Relaxed structures from a DFT study of Fe on Se's site in free-standing monolayer 2H-WSe2

They can include metastable forms and reference structures, such as a clean host or a free molecule. Learned potentials proposed many of the starting structures, and made any amorphous part.

A slab (FeSe71W36, net moment 2 μB), relaxed in HSE06:
108
Lattice="19.7233 0 0 -9.8616 17.0809 0 0 0 19" pbc="T T F"
Se -0.008 1.893 7.728
Se 3.296 1.895 7.801
Se 16.424 1.899 7.797
Se -1.655 4.769 7.789
Se 1.646 4.753 7.8
Se 0.002 7.606 7.844
Se -8.202 16.109 7.79
Se -4.917 16.125 7.845
Se 8.214 16.119 7.798
Se 6.572 1.903 7.866
Se 9.861 1.902 7.878
Se 13.149 1.903 7.865
Se 4.928 4.743 7.866
Se 8.215 4.744 7.88
Se 11.5 4.745 7.877
Se 14.785 4.746 7.855
Se -3.294 7.597 7.854
Se 3.291 7.586 7.866
Se 6.573 7.588 7.88
Se 9.857 7.589 7.882
Se 13.144 7.591 7.872
Se -4.933 10.437 7.868
Se -1.643 10.444 7.861
Se 1.649 10.442 7.866
Se 4.934 10.435 7.878
Se 8.216 10.433 7.877
Se 11.503 10.433 7.872
Se -6.572 13.275 7.854
Se -3.282 13.283 7.861
Se 0.004 13.287 7.868
Se 3.29 13.284 7.868
Se 6.58 13.282 7.865
Se 9.859 13.277 7.855
Se -1.637 16.134 7.866
Se 1.644 16.135 7.868
Se 4.928 16.13 7.852
W 0.019 0.028 9.407
W -1.609 2.849 9.407
W 1.596 2.819 9.416
W 3.271 0.001 9.472
W 6.571 0.001 9.52
W 9.863 0 9.533
W 13.157 0.004 9.522
W 16.46 0.014 9.477
W 4.904 2.839 9.513
W 8.21 2.845 9.538
W 11.511 2.847 9.536
W 14.816 2.846 9.507
W -3.279 5.687 9.5
W -0.007 5.678 9.471
W 3.268 5.673 9.513
W 6.566 5.688 9.538
W 9.859 5.691 9.543
W 13.151 5.692 9.53
W -4.93 8.538 9.528
W -1.645 8.539 9.513
W 1.643 8.537 9.519
W 4.926 8.534 9.538
W 8.215 8.539 9.543
W 11.504 8.54 9.538
W -6.576 11.389 9.528
W -3.286 11.387 9.525
W 0.002 11.386 9.526
W 3.289 11.388 9.533
W 6.578 11.392 9.536
W 9.862 11.389 9.531
W -8.22 14.243 9.5
W -4.933 14.233 9.514
W -1.643 14.235 9.526
W 1.649 14.237 9.53
W 4.939 14.239 9.522
W 8.229 14.254 9.507
Se 3.197 1.881 11.138
Se 16.528 1.9 11.135
Se -1.609 4.696 11.131
Se 1.584 4.675 11.138
Se -8.243 16.185 11.132
Se 8.266 16.21 11.136
Se 6.546 1.894 11.184
Se 9.862 1.897 11.196
Se 13.178 1.901 11.183
Se 4.905 4.73 11.183
Se 8.21 4.74 11.202
Se 11.512 4.742 11.198
Se 14.812 4.738 11.174
Se -3.277 7.575 11.175
Se -0.004 7.565 11.158
Se 3.27 7.568 11.184
Se 6.566 7.586 11.202
Se 9.861 7.591 11.203
Se 13.155 7.589 11.194
Se -4.929 10.439 11.188
Se -1.643 10.431 11.183
Se 1.642 10.431 11.187
Se 4.93 10.439 11.196
Se 8.22 10.444 11.199
Se 11.506 10.444 11.194
Se -6.584 13.301 11.176
Se -3.293 13.289 11.183
Se 0.001 13.285 11.188
Se 3.297 13.292 11.19
Se 6.592 13.309 11.183
Se 9.866 13.304 11.174
Se -4.955 16.141 11.159
Se -1.65 16.133 11.188
Se 1.655 16.136 11.19
Se 4.963 16.15 11.164
Fe 0.015 1.911 11.272

A slab (FeSe71W36, charge +2, net moment 2 μB), relaxed in HSE06:
108
Lattice="19.7233 0 0 -9.8616 17.0809 0 0 0 19" pbc="T T F"
Se 0 1.898 7.709
Se 3.294 1.906 7.803
Se 16.431 1.903 7.795
Se -1.651 4.747 7.796
Se 1.654 4.741 7.799
Se -8.222 16.122 7.803
Se -4.928 16.129 7.846
Se 8.226 16.124 7.799
Se 6.573 1.902 7.864
Se 9.86 1.904 7.874
Se 13.153 1.906 7.861
Se 4.931 4.746 7.86
Se 8.221 4.748 7.877
Se 11.505 4.744 7.876
Se 14.788 4.746 7.863
Se -3.293 7.583 7.861
Se -0.002 7.596 7.85
Se 3.296 7.586 7.865
Se 6.578 7.588 7.876
Se 9.86 7.592 7.881
Se 13.149 7.592 7.876
Se -4.938 10.436 7.874
Se -1.644 10.439 7.865
Se 1.648 10.435 7.863
Se 4.933 10.436 7.875
Se 8.222 10.437 7.876
Se 11.504 10.434 7.877
Se -6.58 13.284 7.863
Se -3.289 13.28 7.865
Se -0.002 13.285 7.866
Se 3.291 13.283 7.863
Se 6.584 13.28 7.865
Se 9.86 13.284 7.861
Se -1.64 16.136 7.865
Se 1.643 16.131 7.865
Se 4.925 16.13 7.851
W 0 0.061 9.418
W -1.597 2.819 9.41
W 1.591 2.816 9.418
W 3.262 0.015 9.477
W 6.564 0 9.521
W 9.865 0.003 9.531
W 13.153 0.01 9.52
W 16.469 0.014 9.476
W 4.91 2.847 9.515
W 8.21 2.848 9.536
W 11.513 2.843 9.536
W 14.82 2.842 9.513
W -3.27 5.672 9.513
W 0.004 5.658 9.476
W 3.27 5.671 9.514
W 6.568 5.687 9.537
W 9.866 5.694 9.543
W 13.15 5.693 9.536
W -4.923 8.534 9.536
W -1.649 8.531 9.52
W 1.644 8.53 9.521
W 4.933 8.535 9.537
W 8.215 8.542 9.543
W 11.506 8.536 9.543
W -6.58 11.395 9.537
W -3.29 11.382 9.531
W 0.005 11.384 9.528
W 3.285 11.388 9.531
W 6.58 11.388 9.537
W 9.863 11.395 9.537
W -4.937 14.241 9.521
W -1.649 14.237 9.528
W 1.648 14.231 9.528
W 4.941 14.237 9.521
W -8.229 14.251 9.515
W 8.228 14.261 9.514
Se 3.207 1.89 11.143
Se 16.522 1.888 11.142
Se -1.592 4.675 11.142
Se 1.595 4.674 11.147
Se -8.251 16.205 11.143
Se 8.255 16.21 11.147
Se 6.549 1.895 11.187
Se 9.86 1.898 11.197
Se 13.177 1.899 11.188
Se 4.911 4.735 11.188
Se 8.214 4.743 11.202
Se 11.512 4.738 11.203
Se 14.809 4.734 11.183
Se -3.274 7.566 11.188
Se -0.002 7.556 11.162
Se 3.277 7.569 11.185
Se 6.57 7.585 11.204
Se 9.86 7.592 11.208
Se 13.157 7.589 11.203
Se -4.932 10.438 11.197
Se -1.64 10.429 11.188
Se 1.643 10.426 11.191
Se 4.928 10.439 11.197
Se 8.221 10.446 11.204
Se 11.505 10.442 11.203
Se -6.585 13.308 11.187
Se -3.295 13.288 11.188
Se -0.002 13.285 11.189
Se 3.297 13.291 11.191
Se 6.589 13.305 11.186
Se 9.86 13.307 11.188
Se -4.961 16.149 11.167
Se -1.65 16.137 11.189
Se 1.653 16.132 11.189
Se 4.96 16.151 11.162
Fe -0.011 1.906 11.291

A slab (FeSe71W36, charge -1, net moment 5 μB), relaxed in r2SCAN+rVV10:
108
Lattice="19.7951 0 0 -9.8975 17.143 0 0 0 19" pbc="T T F"
Se 0.001 1.904 7.781
Se 3.331 1.889 7.805
Se 16.468 1.89 7.809
Se -1.652 4.793 7.808
Se 1.651 4.796 7.806
Se -8.221 16.172 7.807
Se 8.219 16.17 7.805
Se 6.607 1.905 7.872
Se 9.898 1.905 7.887
Se 13.19 1.905 7.872
Se 4.952 4.764 7.87
Se 8.25 4.762 7.887
Se 11.546 4.762 7.888
Se 14.844 4.763 7.872
Se -3.303 7.624 7.873
Se 0 7.638 7.859
Se 3.304 7.625 7.871
Se 6.6 7.62 7.887
Se 9.898 7.618 7.893
Se 13.196 7.62 7.888
Se -4.95 10.475 7.887
Se -1.651 10.482 7.878
Se 1.651 10.482 7.878
Se 4.95 10.475 7.885
Se 8.248 10.474 7.887
Se 11.548 10.474 7.888
Se -6.595 13.326 7.872
Se -3.294 13.328 7.878
Se 0 13.333 7.882
Se 3.294 13.329 7.877
Se 6.595 13.325 7.871
Se 9.898 13.33 7.87
Se -4.932 16.18 7.859
Se -1.644 16.188 7.878
Se 1.643 16.188 7.878
Se 4.932 16.18 7.859
W 1.663 2.862 9.427
W 18.14 2.861 9.433
W 9.894 17.13 9.429
W 3.296 0.003 9.492
W 6.601 -0.002 9.534
W 16.5 0 9.492
W 4.936 2.846 9.518
W 14.86 2.845 9.519
W 8.245 2.855 9.549
W 11.551 2.855 9.549
W -3.283 5.708 9.52
W -0.001 5.709 9.493
W 3.283 5.709 9.517
W 6.595 5.712 9.545
W 13.201 5.712 9.546
W -4.945 8.569 9.549
W -1.65 8.573 9.535
W 1.65 8.573 9.534
W 4.946 8.569 9.548
W -6.598 11.432 9.549
W -3.297 11.429 9.547
W 0 11.428 9.545
W 3.298 11.429 9.546
W 6.599 11.431 9.548
W 9.898 11.432 9.545
W -8.244 14.303 9.518
W -4.947 14.284 9.534
W -1.65 14.285 9.545
W 1.65 14.285 9.545
W 4.946 14.283 9.534
W 8.245 14.301 9.517
W 0 17.14 9.547
W 3.296 17.141 9.534
W 9.898 5.712 9.555
W 8.247 8.572 9.555
W 11.549 8.572 9.555
Fe 0.013 1.901 11.138
Se 3.233 1.898 11.161
Se 6.576 1.902 11.199
Se 9.898 1.902 11.212
Se 13.219 1.901 11.2
Se 16.564 1.896 11.161
Se -1.609 4.706 11.163
Se 1.61 4.706 11.159
Se 4.926 4.749 11.186
Se 14.869 4.748 11.188
Se 8.241 4.758 11.214
Se 11.554 4.758 11.215
Se -3.286 7.6 11.2
Se 0.001 7.598 11.181
Se 3.287 7.6 11.199
Se 6.592 7.614 11.214
Se 9.898 7.619 11.219
Se 13.203 7.614 11.215
Se -4.947 10.477 11.212
Se -1.648 10.47 11.208
Se 1.649 10.47 11.208
Se 4.947 10.477 11.211
Se 8.249 10.484 11.214
Se 11.546 10.484 11.214
Se -3.303 13.337 11.208
Se 0 13.333 11.209
Se 3.303 13.337 11.208
Se -6.608 13.354 11.2
Se 6.607 13.353 11.198
Se 9.898 13.359 11.187
Se -4.966 16.2 11.181
Se -1.655 16.192 11.208
Se 1.655 16.191 11.208
Se 4.966 16.2 11.18
Se 8.274 16.25 11.161
Se -8.277 16.255 11.159

A slab (FeSe71W36, charge -1, net moment 3 μB), relaxed in r2SCAN+rVV10:
108
Lattice="19.7951 0 0 -9.8975 17.143 0 0 0 19" pbc="T T F"
Se -0.018 1.885 7.754
Se 16.501 1.908 7.844
Se -1.664 4.834 7.784
Se 1.639 4.763 7.846
Se -8.201 16.14 7.788
Se 8.238 16.162 7.821
Se 3.279 1.902 7.86
Se 6.587 1.908 7.905
Se 9.896 1.91 7.917
Se 13.202 1.912 7.899
Se 4.933 4.751 7.907
Se 8.236 4.756 7.923
Se 11.54 4.759 7.915
Se 14.84 4.764 7.884
Se -3.308 7.64 7.88
Se 3.298 7.611 7.9
Se 6.59 7.606 7.919
Se 9.889 7.609 7.918
Se 13.192 7.617 7.903
Se 0.004 7.66 7.857
Se -4.947 10.477 7.895
Se -1.645 10.494 7.886
Se 1.658 10.489 7.895
Se 4.95 10.468 7.911
Se 8.242 10.461 7.909
Se 11.547 10.463 7.901
Se -6.586 13.314 7.878
Se -3.287 13.335 7.889
Se 0.01 13.344 7.899
Se 3.305 13.337 7.901
Se 6.6 13.321 7.891
Se 9.898 13.312 7.876
Se -4.925 16.181 7.867
Se -1.639 16.197 7.902
Se 1.656 16.199 7.906
Se 4.951 16.191 7.884
W -1.585 2.946 9.426
W -9.84 17.112 9.409
W 1.531 2.823 9.492
W 14.875 2.86 9.539
W -3.283 5.723 9.524
W -0.027 5.742 9.498
W -1.647 8.585 9.54
W -8.239 14.287 9.52
W -4.944 14.284 9.544
W 8.259 14.29 9.53
W -6.609 17.111 9.504
W 6.632 17.141 9.512
W 9.903 0.002 9.574
W 13.213 0.006 9.561
W 4.912 2.841 9.555
W 8.235 2.85 9.581
W 11.557 2.854 9.577
W 3.266 5.695 9.552
W 6.578 5.702 9.582
W 9.891 5.707 9.584
W 13.202 5.714 9.565
W -4.947 8.575 9.559
W 1.645 8.578 9.551
W 4.938 8.563 9.576
W 8.241 8.563 9.581
W 11.547 8.566 9.573
W -6.596 11.426 9.559
W -3.295 11.434 9.556
W 0.004 11.437 9.559
W 3.303 11.434 9.568
W 6.6 11.429 9.57
W 9.899 11.421 9.56
W -1.645 14.289 9.562
W 1.659 14.292 9.567
W 4.961 14.292 9.557
W -3.303 17.139 9.558
Se 16.627 1.925 11.149
Fe -0.109 1.844 11.157
Se 3.177 1.872 11.17
Se 6.561 1.895 11.229
Se 9.9 1.903 11.24
Se 13.239 1.909 11.225
Se -1.605 4.748 11.181
Se 1.556 4.703 11.178
Se 4.902 4.738 11.228
Se 8.233 4.753 11.246
Se 11.558 4.759 11.239
Se 14.878 4.76 11.205
Se -3.285 7.613 11.206
Se -0.006 7.616 11.197
Se 3.272 7.597 11.223
Se 6.583 7.609 11.244
Se 9.896 7.616 11.243
Se 13.206 7.617 11.231
Se -4.944 10.48 11.223
Se -1.647 10.478 11.217
Se 1.649 10.477 11.224
Se 4.947 10.476 11.235
Se 8.25 10.479 11.235
Se 11.55 10.479 11.229
Se -6.604 13.347 11.207
Se -3.302 13.338 11.219
Se 0.005 13.338 11.227
Se 3.314 13.343 11.229
Se 9.908 13.347 11.198
Se 6.62 13.354 11.218
Se -8.266 16.228 11.174
Se -4.969 16.192 11.201
Se -1.654 16.192 11.229
Se 1.667 16.197 11.232
Se 4.992 16.21 11.204
Se 8.323 16.252 11.159

A slab (FeSe71W36, charge -1, net moment 1 μB), relaxed in r2SCAN+rVV10:
108
Lattice="19.7951 0 0 -9.8975 17.143 0 0 0 19" pbc="T T F"
Se -0.008 1.9 7.765
Se 3.304 1.9 7.839
Se 16.477 1.905 7.825
Se -1.662 4.805 7.8
Se 1.648 4.767 7.84
Se -8.216 16.158 7.798
Se 8.239 16.175 7.825
Se 6.597 1.905 7.893
Se 9.896 1.906 7.906
Se 13.192 1.907 7.89
Se 4.944 4.759 7.893
Se 8.243 4.759 7.908
Se 11.541 4.761 7.904
Se 14.838 4.766 7.882
Se -3.305 7.63 7.882
Se 0.002 7.637 7.872
Se 3.299 7.617 7.893
Se 6.594 7.615 7.908
Se 9.893 7.616 7.91
Se 13.193 7.621 7.9
Se -4.947 10.477 7.897
Se -1.646 10.483 7.892
Se 1.654 10.482 7.897
Se 4.949 10.473 7.906
Se 8.244 10.471 7.904
Se 11.547 10.471 7.899
Se -6.591 13.322 7.882
Se -3.291 13.331 7.892
Se 0.006 13.336 7.9
Se 3.302 13.334 7.9
Se 6.598 13.328 7.89
Se 9.897 13.324 7.881
Se -4.931 16.182 7.871
Se -1.642 16.191 7.897
Se 1.652 16.192 7.9
Se 4.948 16.19 7.886
W -1.636 2.89 9.438
W -9.86 17.139 9.438
W 16.521 0.015 9.514
W 1.59 2.821 9.487
W 4.929 2.847 9.543
W 14.859 2.856 9.535
W -3.289 5.713 9.528
W -0.014 5.711 9.508
W 3.282 5.702 9.543
W -1.649 8.573 9.547
W -8.243 14.295 9.527
W -4.946 14.285 9.546
W 8.254 14.297 9.535
W -6.607 17.131 9.507
W 9.901 -0.001 9.567
W 13.204 0.005 9.557
W 8.24 2.852 9.569
W 11.552 2.855 9.567
W 6.588 5.708 9.568
W 9.894 5.711 9.573
W 13.197 5.714 9.559
W -4.946 8.571 9.56
W 1.648 8.57 9.553
W 4.941 8.566 9.569
W 8.243 8.57 9.573
W 11.547 8.571 9.568
W -6.597 11.43 9.56
W -3.296 11.43 9.559
W 0.002 11.43 9.562
W 3.3 11.431 9.567
W 6.6 11.433 9.567
W 9.898 11.428 9.559
W -1.647 14.287 9.561
W 1.655 14.289 9.565
W 4.957 14.289 9.557
W -3.3 17.141 9.552
Fe -0.056 1.869 11.05
Se 3.216 1.886 11.177
Se 6.571 1.9 11.22
Se 9.898 1.904 11.231
Se 13.224 1.909 11.22
Se 16.578 1.92 11.171
Se -1.618 4.718 11.178
Se 1.593 4.697 11.177
Se 4.92 4.745 11.216
Se 8.238 4.756 11.234
Se 11.553 4.76 11.231
Se 14.865 4.757 11.203
Se -3.289 7.603 11.211
Se -0.004 7.597 11.2
Se 3.282 7.597 11.221
Se 6.589 7.613 11.234
Se 9.896 7.618 11.235
Se 13.202 7.616 11.227
Se -4.947 10.477 11.223
Se -1.648 10.47 11.221
Se 1.649 10.47 11.226
Se 4.948 10.476 11.231
Se 8.249 10.482 11.231
Se 11.548 10.482 11.227
Se -3.303 13.337 11.221
Se 0.003 13.335 11.227
Se 3.31 13.341 11.228
Se -6.606 13.35 11.21
Se 6.616 13.355 11.219
Se 9.904 13.352 11.202
Se -8.269 16.24 11.177
Se -4.968 16.197 11.199
Se -1.655 16.192 11.225
Se 1.662 16.196 11.228
Se 4.984 16.21 11.202
Se 8.303 16.254 11.17

A slab (FeSe71W36, charge -1, net moment 5 μB), relaxed in HSE06:
108
Lattice="19.7233 0 0 -9.8616 17.0809 0 0 0 19" pbc="T T F"
Se 0 1.898 7.79
Se 3.318 1.885 7.807
Se 16.408 1.885 7.809
Se -1.647 4.776 7.808
Se 1.647 4.778 7.807
Se -8.192 16.113 7.808
Se 8.192 16.112 7.807
Se 6.582 1.898 7.871
Se 9.862 1.899 7.886
Se 13.142 1.898 7.872
Se 4.934 4.746 7.871
Se 8.22 4.745 7.886
Se 11.504 4.745 7.887
Se 14.79 4.746 7.871
Se -3.291 7.597 7.871
Se 0 7.607 7.861
Se 3.292 7.598 7.871
Se 6.576 7.593 7.886
Se 9.862 7.591 7.892
Se 13.148 7.592 7.887
Se -4.931 10.437 7.886
Se -1.644 10.444 7.877
Se 1.645 10.444 7.877
Se 4.932 10.438 7.885
Se 8.218 10.437 7.886
Se 11.506 10.437 7.886
Se -6.571 13.278 7.871
Se -3.282 13.281 7.877
Se 0 13.285 7.881
Se 3.283 13.281 7.877
Se 6.572 13.278 7.871
Se 9.862 13.282 7.871
Se -4.917 16.124 7.861
Se -1.638 16.13 7.877
Se 1.638 16.13 7.877
Se 4.917 16.124 7.861
W 1.657 2.854 9.427
W 18.069 2.853 9.43
W 9.861 17.066 9.428
W 3.281 0.005 9.491
W 6.577 -0.001 9.53
W 13.147 -0.001 9.53
W 16.443 0.003 9.49
W 4.92 2.836 9.515
W 8.215 2.845 9.544
W 11.509 2.844 9.544
W 14.804 2.836 9.515
W -3.272 5.688 9.516
W 0 5.686 9.491
W 3.273 5.689 9.515
W 6.572 5.692 9.541
W 13.152 5.692 9.542
W -4.927 8.538 9.544
W -1.644 8.542 9.53
W 1.645 8.543 9.53
W 4.928 8.539 9.544
W -6.574 11.391 9.544
W -3.285 11.388 9.542
W 0 11.387 9.54
W 3.286 11.388 9.542
W 6.575 11.391 9.544
W 9.862 11.391 9.542
W -8.214 14.249 9.515
W -4.929 14.232 9.53
W -1.644 14.234 9.54
W 1.644 14.234 9.54
W 4.93 14.232 9.53
W 8.215 14.249 9.515
W 0 17.078 9.542
W 9.862 5.691 9.55
W 8.217 8.541 9.55
W 11.507 8.541 9.55
Fe 0.005 1.897 11.195
Se 3.224 1.893 11.156
Se 6.553 1.896 11.192
Se 9.862 1.896 11.203
Se 13.171 1.895 11.192
Se 16.499 1.892 11.156
Se -1.607 4.693 11.157
Se 1.608 4.694 11.156
Se 4.91 4.733 11.18
Se 8.211 4.741 11.206
Se 11.512 4.741 11.206
Se 14.814 4.732 11.181
Se -3.274 7.574 11.192
Se 0.001 7.57 11.173
Se 3.275 7.574 11.192
Se 6.568 7.587 11.206
Se 9.862 7.591 11.21
Se 13.156 7.587 11.206
Se -4.929 10.439 11.203
Se -1.642 10.433 11.2
Se 1.643 10.433 11.2
Se 4.93 10.439 11.203
Se 8.219 10.446 11.206
Se 11.505 10.446 11.206
Se -6.583 13.304 11.192
Se -3.291 13.289 11.2
Se 0 13.285 11.201
Se 3.292 13.289 11.2
Se 6.583 13.304 11.192
Se 9.862 13.31 11.18
Se -4.949 16.142 11.173
Se -1.649 16.133 11.2
Se 1.649 16.133 11.2
Se 4.95 16.142 11.173
Se -8.245 16.19 11.156
Se 8.244 16.188 11.156

A slab (FeSe71W36, charge -1, net moment 3 μB), relaxed in HSE06:
108
Lattice="19.7233 0 0 -9.8616 17.0809 0 0 0 19" pbc="T T F"
Se -0.01 1.88 7.764
Se 16.448 1.902 7.843
Se -1.653 4.799 7.797
Se 1.64 4.769 7.823
Se -8.179 16.077 7.787
Se 8.203 16.1 7.811
Se 3.256 1.895 7.855
Se 6.557 1.903 7.896
Se 9.858 1.903 7.907
Se 13.157 1.904 7.892
Se 4.917 4.734 7.894
Se 8.208 4.738 7.91
Se 11.502 4.74 7.906
Se 14.792 4.743 7.883
Se -3.294 7.604 7.875
Se 0.001 7.632 7.85
Se 3.288 7.592 7.884
Se 6.568 7.579 7.902
Se 9.856 7.579 7.905
Se 13.147 7.585 7.895
Se -4.929 10.435 7.886
Se 4.931 10.433 7.893
Se 8.213 10.421 7.893
Se 11.506 10.422 7.889
Se -1.643 10.456 7.877
Se 1.649 10.454 7.881
Se -6.565 13.264 7.87
Se -3.28 13.287 7.88
Se 0.005 13.297 7.887
Se 3.29 13.29 7.886
Se 6.572 13.271 7.875
Se 9.862 13.259 7.864
Se -4.917 16.125 7.861
Se -1.639 16.14 7.892
Se 1.647 16.141 7.894
Se 4.933 16.134 7.873
W -1.569 2.919 9.437
W -9.815 17.039 9.401
W 6.565 -0.001 9.545
W 13.162 0.004 9.547
W 4.89 2.837 9.542
W 14.821 2.847 9.533
W 1.527 2.871 9.468
W -3.269 5.697 9.523
W -0.012 5.72 9.488
W 3.259 5.685 9.535
W -4.928 8.54 9.549
W -1.643 8.555 9.529
W 1.641 8.552 9.534
W -6.573 11.381 9.545
W -3.286 11.392 9.544
W 0.002 11.397 9.543
W 3.289 11.394 9.549
W 9.862 11.375 9.543
W -8.214 14.228 9.509
W -4.93 14.232 9.532
W -1.643 14.238 9.548
W 4.94 14.238 9.539
W 8.226 14.232 9.512
W -6.598 17.042 9.494
W 6.608 17.076 9.501
W 9.864 0.002 9.559
W 8.202 2.84 9.566
W 11.514 2.843 9.564
W 6.556 5.684 9.564
W 9.857 5.685 9.569
W 13.156 5.69 9.556
W 4.923 8.536 9.556
W 8.211 8.531 9.562
W 11.505 8.532 9.559
W 6.575 11.386 9.55
W 1.65 14.241 9.551
Se 3.156 1.876 11.147
Se 16.558 1.91 11.143
Se 8.283 16.175 11.145
Fe -0.043 1.863 11.236
Se 6.532 1.891 11.212
Se 9.86 1.896 11.222
Se 13.187 1.899 11.21
Se -1.589 4.732 11.173
Se 1.565 4.717 11.172
Se 4.888 4.727 11.208
Se 8.202 4.737 11.226
Se 11.514 4.74 11.223
Se 14.823 4.739 11.197
Se -3.272 7.585 11.195
Se -0.004 7.593 11.179
Se 3.265 7.579 11.202
Se 6.56 7.584 11.222
Se 9.859 7.587 11.223
Se 13.158 7.588 11.216
Se -4.927 10.44 11.207
Se -1.642 10.442 11.201
Se 1.643 10.442 11.204
Se 4.929 10.44 11.212
Se 8.218 10.439 11.213
Se 11.506 10.438 11.211
Se -6.582 13.294 11.191
Se -3.293 13.291 11.203
Se 0.003 13.291 11.208
Se 3.3 13.295 11.207
Se 6.593 13.302 11.196
Se 9.866 13.292 11.18
Se -4.958 16.134 11.185
Se -1.652 16.134 11.211
Se 1.658 16.137 11.213
Se 4.971 16.147 11.186
Se -8.246 16.158 11.162

A slab (FeSe71W36, charge -1, net moment 3 μB), relaxed in HSE06:
108
Lattice="19.7233 0 0 -9.8616 17.0809 0 0 0 19" pbc="T T F"
Se -0.005 1.902 7.771
Se 3.315 1.885 7.804
Se 16.392 1.882 7.789
Se 1.648 4.749 7.821
Se -1.652 4.788 7.79
Se -8.195 16.117 7.806
Se 8.216 16.127 7.822
Se 6.58 1.898 7.869
Se 9.86 1.898 7.88
Se 13.137 1.899 7.864
Se 4.933 4.743 7.869
Se 8.217 4.745 7.883
Se 11.5 4.746 7.881
Se 14.783 4.75 7.859
Se -3.294 7.6 7.864
Se 0.003 7.602 7.855
Se 3.291 7.59 7.87
Se 6.575 7.591 7.886
Se 9.859 7.593 7.889
Se 13.145 7.596 7.881
Se -4.932 10.44 7.881
Se -1.642 10.442 7.872
Se 1.648 10.44 7.875
Se 4.934 10.437 7.884
Se 8.219 10.439 7.886
Se 11.505 10.44 7.884
Se -6.573 13.282 7.87
Se -3.281 13.28 7.872
Se 0.004 13.283 7.876
Se 3.287 13.28 7.875
Se 6.578 13.283 7.871
Se 9.864 13.286 7.87
Se -4.911 16.12 7.85
Se -1.635 16.128 7.872
Se 1.641 16.128 7.872
Se 4.922 16.123 7.855
W 0.035 0.029 9.44
W 1.642 2.801 9.437
W 18.051 2.859 9.395
W 13.149 0 9.524
W 16.441 0.015 9.483
W 4.917 2.835 9.515
W 8.214 2.844 9.541
W 11.507 2.845 9.538
W 14.8 2.841 9.504
W -3.278 5.689 9.503
W -0.009 5.68 9.483
W 3.277 5.681 9.515
W 6.57 5.689 9.54
W 9.86 5.692 9.546
W 13.148 5.694 9.534
W -4.929 8.54 9.539
W -1.643 8.539 9.524
W 1.644 8.537 9.528
W 4.926 8.536 9.543
W 8.216 8.542 9.549
W 11.506 8.543 9.547
W -6.574 11.393 9.541
W -3.284 11.386 9.537
W 0.002 11.384 9.536
W 3.288 11.387 9.54
W 6.576 11.394 9.543
W 9.863 11.394 9.541
W -4.926 14.233 9.526
W -1.641 14.232 9.535
W 1.647 14.233 9.536
W 4.933 14.235 9.528
W -8.215 14.254 9.516
W 8.223 14.251 9.516
W -6.568 17.079 9.486
W -3.284 17.077 9.525
W 0.002 17.078 9.537
Se 16.503 1.901 11.142
Se -1.613 4.682 11.141
Se 1.604 4.674 11.139
Se 8.257 16.203 11.14
Fe -0.064 1.94 11.229
Se 3.225 1.876 11.159
Se 6.554 1.893 11.188
Se 9.862 1.895 11.199
Se 13.171 1.898 11.184
Se 4.91 4.728 11.183
Se 8.211 4.74 11.204
Se 11.511 4.742 11.201
Se 14.81 4.734 11.172
Se -3.276 7.571 11.184
Se -0.001 7.563 11.168
Se 3.274 7.568 11.19
Se 6.568 7.586 11.204
Se 9.861 7.592 11.207
Se 13.155 7.588 11.201
Se -4.928 10.439 11.199
Se -1.641 10.429 11.195
Se 1.643 10.429 11.196
Se 4.931 10.438 11.202
Se 8.219 10.447 11.205
Se 11.506 10.447 11.204
Se -6.581 13.306 11.189
Se -3.288 13.287 11.195
Se 0.002 13.283 11.196
Se 3.294 13.289 11.197
Se 6.587 13.308 11.191
Se 9.865 13.313 11.184
Se -4.942 16.139 11.173
Se -1.646 16.132 11.194
Se 1.652 16.134 11.195
Se 4.954 16.147 11.168
Se -8.23 16.201 11.159
